Relaxed structures: amorphous BeCaO2 on GaN

The learned potential PET-MAD made the insulator by melting and quenching. DFT then relaxed each cell, the stacks only partly.

A periodic stack with two interfaces, and hydrogen caps where the channel is cut (Be34Ca34Ga120H18N120O77), relaxed in r2SCAN:
403
Lattice="9.5674 5.5237 0 -9.5674 5.5237 0 0 0 47.7571" pbc="T T T"
Ga -1.626 2.727 0.015
Ga -3.253 5.528 0.004
Ga -0.007 5.526 -0.001
Ga 4.804 8.247 0.02
Ga -6.404 5.523 0.336
N 3.142 1.867 0.579
N -1.637 4.603 0.597
N 1.592 4.596 0.61
N 4.766 4.6 0.599
N 3.206 7.341 0.643
N -3.155 7.384 0.622
N 0.04 7.389 0.596
N 1.559 10.124 0.633
N -0.005 1.833 0.655
N -4.816 4.582 0.681
N 7.96 4.643 0.656
N 6.365 7.365 0.71
Ga 0 1.841 2.584
Ga 3.179 1.872 2.6
Ga -4.771 4.587 2.64
Ga -1.597 4.6 2.569
Ga 1.601 4.605 2.56
Ga 4.779 4.613 2.554
Ga 7.965 4.611 2.588
Ga -3.178 7.373 2.575
Ga 0.006 7.368 2.561
Ga 3.191 7.354 2.574
Ga 6.379 7.361 2.613
Ga 1.568 10.113 2.618
N 0 0 3.237
N -4.784 2.762 3.237
N -1.595 2.762 3.237
N 1.595 2.762 3.237
N 4.784 2.762 3.237
N -6.378 5.524 3.237
N -3.189 5.524 3.237
N 0 5.524 3.237
N 3.189 5.524 3.237
N 6.378 5.524 3.237
N -1.595 8.286 3.237
N 1.595 8.286 3.237
Ga 0 0 5.194
Ga -4.784 2.762 5.194
Ga -1.595 2.762 5.194
Ga 1.595 2.762 5.194
Ga 4.784 2.762 5.194
Ga -6.378 5.524 5.194
Ga -3.189 5.524 5.194
Ga 0 5.524 5.194
Ga 3.189 5.524 5.194
Ga 6.378 5.524 5.194
Ga -1.595 8.286 5.194
Ga 1.595 8.286 5.194
N -3.189 1.841 5.835
N 0 1.841 5.835
N 3.189 1.841 5.835
N -7.973 4.603 5.835
N -4.784 4.603 5.835
N -1.595 4.603 5.835
N 1.595 4.603 5.835
N 4.784 4.603 5.835
N 7.973 4.603 5.835
N -3.189 7.365 5.835
N 0 7.365 5.835
N 3.189 7.365 5.835
Ga -3.189 1.841 7.792
Ga 0 1.841 7.792
Ga 3.189 1.841 7.792
Ga -7.973 4.603 7.792
Ga -4.784 4.603 7.792
Ga -1.595 4.603 7.792
Ga 1.595 4.603 7.792
Ga 4.784 4.603 7.792
Ga 7.973 4.603 7.792
Ga -3.189 7.365 7.792
Ga 0 7.365 7.792
Ga 3.189 7.365 7.792
N 0 0 8.432
N -4.784 2.762 8.432
N -1.595 2.762 8.432
N 1.595 2.762 8.432
N 4.784 2.762 8.432
N -6.378 5.524 8.432
N -3.189 5.524 8.432
N 0 5.524 8.432
N 3.189 5.524 8.432
N 6.378 5.524 8.432
N -1.595 8.286 8.432
N 1.595 8.286 8.432
Ga 0 0 10.389
Ga -4.784 2.762 10.389
Ga -1.595 2.762 10.389
Ga 1.595 2.762 10.389
Ga 4.784 2.762 10.389
Ga -6.378 5.524 10.389
Ga -3.189 5.524 10.389
Ga 0 5.524 10.389
Ga 3.189 5.524 10.389
Ga 6.378 5.524 10.389
Ga -1.595 8.286 10.389
Ga 1.595 8.286 10.389
N -3.189 1.841 11.029
N 0 1.841 11.029
N 3.189 1.841 11.029
N -7.973 4.603 11.029
N -4.784 4.603 11.029
N -1.595 4.603 11.029
N 1.595 4.603 11.029
N 4.784 4.603 11.029
N 7.973 4.603 11.029
N -3.189 7.365 11.029
N 0 7.365 11.029
N 3.189 7.365 11.029
H -3.189 1.841 12.049
H 0 1.841 12.049
H 3.189 1.841 12.049
H -7.973 4.603 12.049
H -1.595 4.603 12.049
H 4.784 4.603 12.049
H -3.189 7.365 12.049
H 0 7.365 12.049
H 3.189 7.365 12.049
H -3.189 1.841 16.009
H 0 1.841 16.009
H 3.189 1.841 16.009
H -7.973 4.603 16.009
H -1.595 4.603 16.009
H 4.784 4.603 16.009
H -3.189 7.365 16.009
H 0 7.365 16.009
H 3.189 7.365 16.009
N -3.189 1.841 17.029
N 0 1.841 17.029
N 3.189 1.841 17.029
N -7.973 4.603 17.029
N -4.784 4.603 17.029
N -1.595 4.603 17.029
N 1.595 4.603 17.029
N 4.784 4.603 17.029
N 7.973 4.603 17.029
N -3.189 7.365 17.029
N 0 7.365 17.029
N 3.189 7.365 17.029
Ga 0 0 17.669
Ga -4.784 2.762 17.669
Ga -1.595 2.762 17.669
Ga 1.595 2.762 17.669
Ga 4.784 2.762 17.669
Ga -6.378 5.524 17.669
Ga -3.189 5.524 17.669
Ga 0 5.524 17.669
Ga 3.189 5.524 17.669
Ga 6.378 5.524 17.669
Ga -1.595 8.286 17.669
Ga 1.595 8.286 17.669
N 0 0 19.626
N -4.784 2.762 19.626
N -1.595 2.762 19.626
N 1.595 2.762 19.626
N 4.784 2.762 19.626
N -6.378 5.524 19.626
N -3.189 5.524 19.626
N 0 5.524 19.626
N 3.189 5.524 19.626
N 6.378 5.524 19.626
N -1.595 8.286 19.626
N 1.595 8.286 19.626
Ga -3.189 1.841 20.266
Ga 0 1.841 20.266
Ga 3.189 1.841 20.266
Ga -7.973 4.603 20.266
Ga -4.784 4.603 20.266
Ga -1.595 4.603 20.266
Ga 1.595 4.603 20.266
Ga 4.784 4.603 20.266
Ga 7.973 4.603 20.266
Ga -3.189 7.365 20.266
Ga 0 7.365 20.266
Ga 3.189 7.365 20.266
N -3.189 1.841 22.223
N 0 1.841 22.223
N 3.189 1.841 22.223
N -7.973 4.603 22.223
N -4.784 4.603 22.223
N -1.595 4.603 22.223
N 1.595 4.603 22.223
N 4.784 4.603 22.223
N 7.973 4.603 22.223
N -3.189 7.365 22.223
N 0 7.365 22.223
N 3.189 7.365 22.223
Ga 0 0 22.863
Ga -4.784 2.762 22.863
Ga -1.595 2.762 22.863
Ga 1.595 2.762 22.863
Ga 4.784 2.762 22.863
Ga -6.378 5.524 22.863
Ga -3.189 5.524 22.863
Ga 0 5.524 22.863
Ga 3.189 5.524 22.863
Ga 6.378 5.524 22.863
Ga -1.595 8.286 22.863
Ga 1.595 8.286 22.863
N 0 0 24.82
N -4.784 2.762 24.82
N -1.595 2.762 24.82
N 1.595 2.762 24.82
N 4.784 2.762 24.82
N -6.378 5.524 24.82
N -3.189 5.524 24.82
N 0 5.524 24.82
N 3.189 5.524 24.82
N 6.378 5.524 24.82
N -1.595 8.286 24.82
N 1.595 8.286 24.82
Ga -1.592 4.6 25.442
Ga -6.371 7.357 25.429
Ga 0 1.835 25.461
Ga -7.96 4.613 25.478
Ga -4.789 4.605 25.452
Ga 1.6 4.604 25.48
Ga 4.785 4.617 25.472
Ga 7.966 4.604 25.502
Ga -3.18 7.37 25.467
Ga -0.009 7.367 25.471
Ga 3.195 7.362 25.495
Ga 6.37 7.363 25.501
N -6.338 7.355 27.332
N 0.011 1.815 27.418
N -7.914 4.629 27.438
N -4.774 4.622 27.384
N -1.583 4.589 27.377
N 1.6 4.589 27.448
N 4.79 4.646 27.411
N -3.158 7.375 27.425
N -0.011 7.363 27.425
N -3.21 1.854 27.481
N 7.969 4.615 27.467
N 3.203 7.366 27.475
Ga -1.57 2.733 28.028
Ga 1.64 2.707 27.992
Ga 4.793 2.796 27.959
Ga -3.18 5.525 27.962
Ga 0.001 5.518 28.023
Ga 1.587 8.295 28.008
Ga -4.798 2.83 28.11
Ga 3.199 5.504 28.145
Ga -6.311 5.573 28.109
Ga 0.028 11.03 28.065
Ga 6.361 5.524 28.168
Ga -1.587 8.302 28.162
O 1.936 2.417 29.772
O 4.684 2.839 29.769
O 1.382 8.329 29.848
O -1.552 2.976 29.881
Be -1.646 4.515 29.945
O -3.062 5.259 29.853
O -0.301 5.316 29.888
O -5.879 5.802 29.95
O 0.162 10.831 29.91
O -4.903 3.198 29.976
O 3.077 5.501 29.983
O 6.279 5.614 30.017
O -1.618 8.313 30.002
Be 3.456 2.003 30.327
Be -4.665 4.777 30.471
Be 0.742 9.537 30.49
Ca -3.24 2.04 31.013
Ca 1.457 4.222 31.016
Ca -3.39 7.336 31.037
Ca 3.024 7.431 31.058
Ca -0.171 7.132 31.275
Ca 1.263 1.078 31.418
Ca 4.654 4.502 31.403
Ca 7.887 4.754 31.37
O 3.386 2.299 31.886
O 0.542 9.412 32.033
O -4.317 5.023 32.103
Be -2.772 5.09 32.41
O 1.366 5.927 32.508
O -3.167 9.11 32.517
Be -1.032 2.6 32.591
O -2.073 3.748 32.651
O -1.925 6.343 32.693
O 4.426 6.927 32.723
O -1.728 1.227 32.796
O 0.472 2.809 32.802
Be 1.294 9.837 33.326
Ca -5.764 6.392 33.483
O -7.985 5.817 33.555
Ca -4.168 3.141 33.674
Ca -0.282 4.983 33.775
Be 1.059 1.755 34.134
Ca 2.723 6.327 34.192
Ca -2.302 8.082 34.201
O 1.863 8.778 34.337
Be -1.729 1.5 34.364
O -0.338 1.651 35.051
O 2.276 2.336 35.084
O -2.963 1.937 35.223
Be 3.681 3.039 35.224
O 3.828 4.571 35.236
O -4.565 4.872 35.16
O -4.578 7.583 35.234
O 0.137 6.801 35.306
Be 0.858 8.208 35.342
Be -3.899 6.216 35.52
Ca 5.925 5.307 35.617
O -1.71 9.675 35.76
O -0.733 4.263 36.039
Be -0.186 2.807 36.102
O -2.52 6.25 36.222
Ca -6.476 4.278 36.38
Be -0.925 5.849 36.379
Ca -3.044 3.827 36.621
Be 2.093 2.101 36.712
Be 3.53 4.784 36.848
O 1.122 8.567 36.836
Ca -0.059 10.874 36.772
Be 0.986 6.91 36.893
O 2.335 6.043 36.965
O 0.586 2.337 37.313
O -7.097 6.147 37.278
O 3.071 3.282 37.515
Ca -1.872 8.188 37.465
O 4.875 5.3 37.608
O -0.28 6.408 37.768
O -4.862 3.732 37.949
Ca 1.032 4.468 38.149
Ca -5.075 7.065 38.106
Ca 3.87 7.181 38.307
O -0.984 9.685 38.853
Ca 1.507 1.41 39.293
O -3.197 8.082 39.411
Be 8.062 5.414 39.583
Ca 0.383 7.823 39.647
O -0.636 1.087 39.739
Ca 4.883 4.381 39.717
O 2.505 8.19 39.985
O 0.52 3.367 40.131
O -5.919 6.495 40.056
Ca -5.509 4.272 40.173
Be -2.114 9.064 40.184
O 1.435 5.823 40.307
Be -0.671 2.446 40.457
O 4.137 6.294 40.511
Be 2.668 6.732 40.527
O 6.93 5.046 40.572
Be 0.401 4.787 40.748
O -1.19 8.391 41.285
O -0.968 5.13 41.361
Ca -2.821 6.619 41.375
O -3.655 4.244 41.499
Be -6.498 6.834 41.453
O -1.639 2.509 41.634
Ca 5.774 7.263 41.722
Be -2.091 4.059 41.864
O -7.824 6.166 41.913
Ca 9.005 5.75 42.162
O 3.735 2.4 42.335
Be -0.627 8.24 42.737
Be -0.476 5.205 42.991
O -0.404 6.827 43.293
Be -5.081 7.036 43.32
Be -1.641 2.593 43.44
Ca 1.752 2.448 43.549
O -1.761 4.27 43.51
O -3.595 6.87 43.462
O -0.249 9.504 43.629
O 0.871 4.531 43.669
O 3.458 8.434 43.746
O -0.374 1.715 43.816
O -3.083 1.936 43.798
Ca -4.032 4.188 44.035
Ca -7.54 4.626 44.037
O -5.879 6.182 44.402
Ca 1.553 6.634 44.497
Ca 4.821 4.546 44.855
Ca -1.884 6.594 44.94
Be 0.507 4.216 45.176
Be -0.636 9.734 45.16
Be 3.591 8.19 45.254
Be -0.372 1.624 45.377
Be -4.726 6.672 45.386
Be 6.453 7.214 45.377
O 0.965 2.819 45.832
O 3.118 5.552 45.794
O -0.009 0.017 45.851
O -4.575 2.666 45.937
O -0.02 5.468 45.923
O 6.271 5.708 45.915
O -4.813 8.132 45.912
O 2.159 8.479 45.912
O -1.311 8.575 45.92
O -1.705 2.292 46.001
O -3.698 5.645 45.975
Ga 3.173 5.527 47.628
Ga 1.502 2.79 47.652
Ga 9.533 5.536 47.728
Ga 6.369 5.554 47.73
Ga -4.766 8.29 47.739
Ga 1.667 8.287 47.69
Ga -1.552 8.359 47.732

A periodic stack with two interfaces, and hydrogen caps where the channel is cut (Be34Ca34Ga120H18N120O77), relaxed in r2SCAN:
403
Lattice="9.5674 5.5237 0 -9.5674 5.5237 0 0 0 49.5688" pbc="T T T"
Ga 1.614 2.749 0.013
Ga 4.805 8.265 0
Ga -3.173 5.528 0.382
N 0.039 1.792 0.639
N -3.155 1.861 0.631
N 4.838 4.59 0.605
N -6.368 7.323 0.62
N 0.004 7.328 0.635
N 3.234 7.312 0.638
N -3.214 7.383 0.622
N 1.646 10.028 0.614
N -1.554 10.116 0.603
N -4.781 4.604 0.659
N -1.571 4.6 0.657
N 1.62 4.585 0.675
Ga -3.184 1.839 2.576
Ga 0.009 1.83 2.584
Ga -4.805 4.593 2.637
Ga -1.568 4.592 2.636
Ga 1.602 4.602 2.6
Ga 4.792 4.608 2.562
Ga 7.977 4.609 2.558
Ga -6.377 7.363 2.577
Ga -3.194 7.399 2.614
Ga 0.002 7.363 2.575
Ga 3.188 7.354 2.583
Ga 1.596 10.108 2.575
N 0 0 3.237
N -4.784 2.762 3.237
N -1.595 2.762 3.237
N 1.595 2.762 3.237
N 4.784 2.762 3.237
N -6.378 5.524 3.237
N -3.189 5.524 3.237
N 0 5.524 3.237
N 3.189 5.524 3.237
N 6.378 5.524 3.237
N -1.595 8.286 3.237
N 1.595 8.286 3.237
Ga 0 0 5.194
Ga -4.784 2.762 5.194
Ga -1.595 2.762 5.194
Ga 1.595 2.762 5.194
Ga 4.784 2.762 5.194
Ga -6.378 5.524 5.194
Ga -3.189 5.524 5.194
Ga 0 5.524 5.194
Ga 3.189 5.524 5.194
Ga 6.378 5.524 5.194
Ga -1.595 8.286 5.194
Ga 1.595 8.286 5.194
N -3.189 1.841 5.835
N 0 1.841 5.835
N 3.189 1.841 5.835
N -7.973 4.603 5.835
N -4.784 4.603 5.835
N -1.595 4.603 5.835
N 1.595 4.603 5.835
N 4.784 4.603 5.835
N 7.973 4.603 5.835
N -3.189 7.365 5.835
N 0 7.365 5.835
N 3.189 7.365 5.835
Ga -3.189 1.841 7.792
Ga 0 1.841 7.792
Ga 3.189 1.841 7.792
Ga -7.973 4.603 7.792
Ga -4.784 4.603 7.792
Ga -1.595 4.603 7.792
Ga 1.595 4.603 7.792
Ga 4.784 4.603 7.792
Ga 7.973 4.603 7.792
Ga -3.189 7.365 7.792
Ga 0 7.365 7.792
Ga 3.189 7.365 7.792
N 0 0 8.432
N -4.784 2.762 8.432
N -1.595 2.762 8.432
N 1.595 2.762 8.432
N 4.784 2.762 8.432
N -6.378 5.524 8.432
N -3.189 5.524 8.432
N 0 5.524 8.432
N 3.189 5.524 8.432
N 6.378 5.524 8.432
N -1.595 8.286 8.432
N 1.595 8.286 8.432
Ga 0 0 10.389
Ga -4.784 2.762 10.389
Ga -1.595 2.762 10.389
Ga 1.595 2.762 10.389
Ga 4.784 2.762 10.389
Ga -6.378 5.524 10.389
Ga -3.189 5.524 10.389
Ga 0 5.524 10.389
Ga 3.189 5.524 10.389
Ga 6.378 5.524 10.389
Ga -1.595 8.286 10.389
Ga 1.595 8.286 10.389
N -3.189 1.841 11.029
N 0 1.841 11.029
N 3.189 1.841 11.029
N -7.973 4.603 11.029
N -4.784 4.603 11.029
N -1.595 4.603 11.029
N 1.595 4.603 11.029
N 4.784 4.603 11.029
N 7.973 4.603 11.029
N -3.189 7.365 11.029
N 0 7.365 11.029
N 3.189 7.365 11.029
H -3.189 1.841 12.049
H 0 1.841 12.049
H 3.189 1.841 12.049
H -7.973 4.603 12.049
H -1.595 4.603 12.049
H 4.784 4.603 12.049
H -3.189 7.365 12.049
H 0 7.365 12.049
H 3.189 7.365 12.049
H -3.189 1.841 16.009
H 0 1.841 16.009
H 3.189 1.841 16.009
H -7.973 4.603 16.009
H -1.595 4.603 16.009
H 4.784 4.603 16.009
H -3.189 7.365 16.009
H 0 7.365 16.009
H 3.189 7.365 16.009
N -3.189 1.841 17.029
N 0 1.841 17.029
N 3.189 1.841 17.029
N -7.973 4.603 17.029
N -4.784 4.603 17.029
N -1.595 4.603 17.029
N 1.595 4.603 17.029
N 4.784 4.603 17.029
N 7.973 4.603 17.029
N -3.189 7.365 17.029
N 0 7.365 17.029
N 3.189 7.365 17.029
Ga 0 0 17.669
Ga -4.784 2.762 17.669
Ga -1.595 2.762 17.669
Ga 1.595 2.762 17.669
Ga 4.784 2.762 17.669
Ga -6.378 5.524 17.669
Ga -3.189 5.524 17.669
Ga 0 5.524 17.669
Ga 3.189 5.524 17.669
Ga 6.378 5.524 17.669
Ga -1.595 8.286 17.669
Ga 1.595 8.286 17.669
N 0 0 19.626
N -4.784 2.762 19.626
N -1.595 2.762 19.626
N 1.595 2.762 19.626
N 4.784 2.762 19.626
N -6.378 5.524 19.626
N -3.189 5.524 19.626
N 0 5.524 19.626
N 3.189 5.524 19.626
N 6.378 5.524 19.626
N -1.595 8.286 19.626
N 1.595 8.286 19.626
Ga -3.189 1.841 20.266
Ga 0 1.841 20.266
Ga 3.189 1.841 20.266
Ga -7.973 4.603 20.266
Ga -4.784 4.603 20.266
Ga -1.595 4.603 20.266
Ga 1.595 4.603 20.266
Ga 4.784 4.603 20.266
Ga 7.973 4.603 20.266
Ga -3.189 7.365 20.266
Ga 0 7.365 20.266
Ga 3.189 7.365 20.266
N -3.189 1.841 22.223
N 0 1.841 22.223
N 3.189 1.841 22.223
N -7.973 4.603 22.223
N -4.784 4.603 22.223
N -1.595 4.603 22.223
N 1.595 4.603 22.223
N 4.784 4.603 22.223
N 7.973 4.603 22.223
N -3.189 7.365 22.223
N 0 7.365 22.223
N 3.189 7.365 22.223
Ga 0 0 22.863
Ga -4.784 2.762 22.863
Ga -1.595 2.762 22.863
Ga 1.595 2.762 22.863
Ga 4.784 2.762 22.863
Ga -6.378 5.524 22.863
Ga -3.189 5.524 22.863
Ga 0 5.524 22.863
Ga 3.189 5.524 22.863
Ga 6.378 5.524 22.863
Ga -1.595 8.286 22.863
Ga 1.595 8.286 22.863
N 0 0 24.82
N -4.784 2.762 24.82
N -1.595 2.762 24.82
N 1.595 2.762 24.82
N 4.784 2.762 24.82
N -6.378 5.524 24.82
N -3.189 5.524 24.82
N 0 5.524 24.82
N 3.189 5.524 24.82
N 6.378 5.524 24.82
N -1.595 8.286 24.82
N 1.595 8.286 24.82
Ga -0.011 1.845 25.428
Ga 7.966 4.618 25.414
Ga -3.197 7.364 25.422
Ga 3.183 1.838 25.454
Ga -7.969 4.601 25.496
Ga -4.786 4.601 25.474
Ga -1.593 4.608 25.492
Ga 1.593 4.612 25.512
Ga 4.776 4.617 25.477
Ga 0.022 7.359 25.49
Ga 3.183 7.368 25.537
Ga 6.369 7.369 25.508
N -0.062 1.862 27.325
N 7.942 4.637 27.32
N -3.22 7.394 27.349
N 3.168 1.856 27.398
N -4.799 4.627 27.416
N 4.747 4.645 27.43
N -7.972 4.642 27.464
N -1.628 4.636 27.462
N 1.568 4.623 27.483
N 0.026 7.377 27.46
N 3.158 7.391 27.518
N 6.328 7.379 27.485
Ga -1.589 8.328 27.838
Ga -0.044 0.035 27.968
Ga 1.535 2.734 27.998
Ga 4.734 2.808 27.962
Ga -3.232 5.564 28.019
Ga -1.619 2.773 28.07
Ga 6.363 5.516 28.09
Ga -6.376 5.564 28.091
Ga -4.816 2.811 28.165
Ga -0.032 5.537 28.183
Ga 3.168 5.54 28.192
Ga 1.581 8.352 28.239
O -1.86 8.434 29.689
O 1.297 2.427 29.766
O 9.162 5.646 29.764
Be -3.13 7.586 29.836
O -4.606 8.122 29.829
O -1.453 2.73 29.908
O 6.493 5.247 29.914
O -6.041 5.614 29.945
O -3.301 6.029 29.892
O -4.932 3.074 29.999
O 3.199 5.42 30.045
O -0.14 5.543 30.042
O 1.529 8.522 30.082
Be -0.081 1.803 30.233
Be -1.678 10.009 30.291
Be -4.979 6.675 30.493
Be -5.63 4.279 30.662
Ca 1.534 4.223 30.996
Ca -0.293 7.587 31.114
Ca -1.925 4.735 31.16
Ca 3.12 7.335 31.297
Ca 4.847 4.397 31.435
Ca 7.182 6.769 31.363
Ca -8.636 5.099 31.647
O -0.051 1.603 31.791
O -1.331 9.843 31.8
O -4.968 6.886 32.06
O -5.875 4.18 32.224
O 5.116 6.604 32.447
O 2.977 3.597 32.615
Be 3.377 2.151 32.718
O -1.9 6.713 32.822
O 0.949 6.966 32.871
Be -0.422 2.387 32.97
O -1.737 3.249 33.047
Be -5.461 5.576 32.954
Ca -4.034 3.129 33.582
O -6.764 6.55 33.634
Be -3.323 6.667 33.59
Be -0.486 6.594 33.673
Be 5.237 5.976 33.87
Ca -1.744 9.285 33.896
O 5.603 4.503 34.01
O -4.198 5.334 33.993
O 0.593 10.579 33.989
O 0.404 2.522 34.228
Be 1.362 1.057 34.325
Be -0.971 3.708 34.516
Ca 1.687 8.357 34.63
O -0.524 5.272 34.675
Ca 1.917 4.119 34.773
O -3.56 7.611 34.862
Be 5.119 3.377 34.969
O 5.179 6.977 35.041
O -0.418 7.75 35.039
Be -9.374 5.438 35.422
Be 0.132 6.414 35.706
Ca -5.796 6.498 35.722
O -1.786 3.31 35.811
O 1.715 6.169 35.806
O 3.856 3.352 35.911
Ca -2.741 5.39 35.986
O -8.152 6.26 35.975
O 8.424 5.177 36.067
Ca 6.934 6.792 36.511
Ca 3.723 6.555 36.699
Be -0.683 3.297 36.946
O 2.796 8.724 36.859
O 0.663 4.061 37.081
Ca -1.024 8.799 37.135
O -4.749 5.094 37.234
Be 1.176 5.58 37.303
Be -5.38 3.672 37.353
O -0.08 6.707 37.448
O 5.043 7.96 37.99
Ca 0.656 0.763 38.099
O -1.022 2.245 38.086
Ca 3.418 3.794 38.138
Be -1.41 6.484 38.208
O -1.969 5.113 38.258
O 5.288 5.35 38.258
O 2.199 5.728 38.5
O -2.402 7.651 38.455
Ca 1.742 8.107 38.833
Be 5.243 6.711 38.987
Ca -2.752 3.323 39.111
Ca -3.95 6.123 39.105
O -0.176 9.744 39.143
O 2.009 2.305 39.231
Ca 0.375 3.902 39.347
Ca 6.361 3.887 39.643
O -5.006 7.956 40.092
Be 3.077 1.907 40.241
O 5.772 7.105 40.375
O 2.751 9.286 40.462
Be -0.472 10.017 40.67
O -1.234 3.49 40.857
Be -7.492 5.026 40.95
O -3.577 4.892 41.118
Ca -1.821 1.38 41.439
O 7.649 4.558 41.364
O -6.722 6.37 41.354
O 0.621 10.673 41.554
Ca -5.061 3.089 41.702
Be -2.425 3.986 41.687
Ca -4.711 6.598 42.281
O -2.828 2.96 42.785
Ca -7.886 5.945 43.37
Ca 6.792 4.225 43.531
O -5.83 5.333 43.824
Be -3.521 2.516 44.053
O -4.447 8.098 44.057
O 4.516 8.297 44.165
Be -5.122 4.239 44.596
Be 4.271 3.759 44.692
O 5.115 4.988 44.915
O -1.35 9.941 45.21
O -2.761 2.086 45.283
O 2.982 3.384 45.547
O 1.681 1.03 45.653
O 0.166 3.317 45.702
Ca -5.479 6.785 45.69
Be 1.555 2.654 45.762
O -4.371 4.775 45.915
Ca -2.052 4.005 45.985
Ca 4.875 6.798 46.236
Ca -1.145 0.997 46.323
Ca 6.371 3.843 46.584
Ca 0.019 8.858 46.577
Be -5.206 4.345 47.143
Be -7.811 5.884 47.051
Be 3.123 3.706 47.166
Be 0.256 3.65 47.261
Be 1.635 6.089 47.526
O 4.487 2.913 47.649
O -6.373 5.38 47.635
O 1.703 2.926 47.729
O 0.307 5.264 47.707
O 3.025 5.328 47.663
O -9.129 5.384 47.71
O 6.517 5.753 47.675
O 1.588 7.628 47.711
O -1.683 8.177 47.72
O -4.861 3.03 47.785
O -1.162 2.985 47.801
Ga 4.751 2.762 49.471
Ga 6.434 5.552 49.477
Ga 1.637 8.17 49.501
Ga -1.576 8.259 49.512
Ga 0.069 10.992 49.546
Ga -1.551 2.738 49.552
Ga -6.38 5.488 49.554
Ga 0.024 5.496 49.554
Ga 3.237 5.471 49.559
